Relaxed structures from a DFT study of gaseous Ti(NMe2)2(OH)2; name: bis(dimethylamido)dihydroxotitanium

They can include metastable forms and fragments. An ion may have rearranged or come apart. Learned potentials proposed many of the starting structures.

The neutral form of Ti(NMe2)2(OH)2 (4 C, 14 H, 2 N, 2 O and 1 Ti atoms, singlet), relaxed in ωB97X-D3(BJ):
23
pbc="F F F"
Ti 0.314 -0.707 -0.694
C -2.097 -0.9 0.877
N -1.475 -0.327 -0.302
C -2.349 0.533 -1.074
H -2.42 -0.112 1.584
H -2.986 -1.503 0.613
H -1.388 -1.559 1.403
H -1.828 0.9 -1.97
H -2.678 1.408 -0.481
H -3.257 -0.008 -1.403
C 0.907 1.554 1.224
N 1.322 0.448 0.391
C 2.746 0.175 0.449
H 1.158 1.374 2.288
H 1.403 2.498 0.924
H -0.18 1.699 1.148
H 3.071 -0.072 1.478
H 3.343 1.042 0.102
H 3.004 -0.686 -0.19
O 0.741 -2.429 -0.224
H 0.812 -3.202 -0.789
O 0.618 -0.366 -2.457
H 1.219 0.24 -2.898

The cation of Ti(NMe2)2(OH)2 (4 C, 14 H, 2 N, 2 O and 1 Ti atoms, charge +1, doublet), relaxed in ωB97X-D3(BJ):
23
pbc="F F F"
Ti 0.295 -0.627 -1.105
C -1.681 -1.406 0.909
N -1.301 -0.472 -0.142
C -2.268 0.591 -0.38
H -1.8 -0.872 1.867
H -2.644 -1.884 0.661
H -0.919 -2.189 1.024
H -1.929 1.248 -1.192
H -2.408 1.189 0.537
H -3.245 0.16 -0.658
C 1.357 1.953 0.088
N 1.303 0.513 0.204
C 1.936 -0.04 1.38
H 0.894 2.419 0.975
H 2.411 2.282 0.054
H 0.844 2.29 -0.822
H 1.468 0.379 2.288
H 3.003 0.244 1.395
H 1.851 -1.134 1.389
O 0.946 -2.266 -0.962
H 1.345 -3.06 -1.332
O 0.203 0.29 -2.616
H 0.339 0.389 -3.563

The anion of Ti(NMe2)2(OH)2 (4 C, 14 H, 2 N, 2 O and 1 Ti atoms, charge -1, doublet), relaxed in ωB97X-D3(BJ):
23
pbc="F F F"
Ti 0.342 -0.464 -0.92
C -1.937 -0.638 1.079
N -1.528 -0.335 -0.265
C -2.639 0.017 -1.106
H -2.462 0.216 1.57
H -2.637 -1.507 1.137
H -1.058 -0.881 1.7
H -2.283 0.265 -2.121
H -3.2 0.904 -0.725
H -3.392 -0.803 -1.202
C 1.151 1.708 1.04
N 1.459 0.432 0.454
C 2.702 -0.103 0.938
H 1.075 1.662 2.153
H 1.918 2.489 0.814
H 0.183 2.078 0.662
H 2.706 -0.241 2.046
H 3.579 0.55 0.707
H 2.892 -1.091 0.485
O 0.929 -2.303 -1.07
H 0.463 -2.893 -1.669
O 0.443 0.438 -2.631
H 1.295 0.498 -3.075
